Relaxed structures: I41md NbAs(001) on Im-3m Li(100)

1 cell of NbAs(001) on 1 of Li(100), with [100] along [001]; the film is strained by +0.6% and +0.6% in the plane and −0.5% along its normal. The learned potential PET-MAD placed the film on the substrate, for up to three pairs of terminations. DFT then relaxed up to 6 Å on each side of the interface, with the rest of the substrate held and the rest of the film rigid, and the same atoms of each slab alone.

The interface (4 As, 7 Li and 4 Nb atoms), relaxed in r2SCAN+rVV10:
15
Lattice="3.4739 0 0 0 3.4739 0 0 0 34.56" pbc="T T F"
Li 0.001 0.014 6.642
Li 1.738 1.748 8.491
Li 0 0.004 10.168
Li 1.737 1.737 11.854
Li 3.471 3.467 13.517
Li 1.73 1.716 15.314
Li 3.463 3.442 16.669
Nb 1.725 1.701 18.34
As 3.462 3.437 19.171
Nb 1.725 3.437 21.159
As 3.462 1.7 22.117
Nb 3.462 3.437 24.075
As 1.725 1.698 25.038
Nb 3.465 1.697 27.035
As 1.726 3.433 27.95

The strained slab of I41md NbAs(001) alone (4 As and 4 Nb atoms), relaxed in r2SCAN+rVV10:
8
Lattice="3.4739 0 0 0 3.4739 0 0 0 22.4" pbc="T T F"
Nb 1.727 1.69 6.343
As 3.464 3.426 7.05
Nb 1.727 3.427 9.04
As 3.464 1.69 10.011
Nb 3.465 3.427 11.975
As 1.728 1.688 12.938
Nb 3.468 1.686 14.935
As 1.728 3.422 15.85
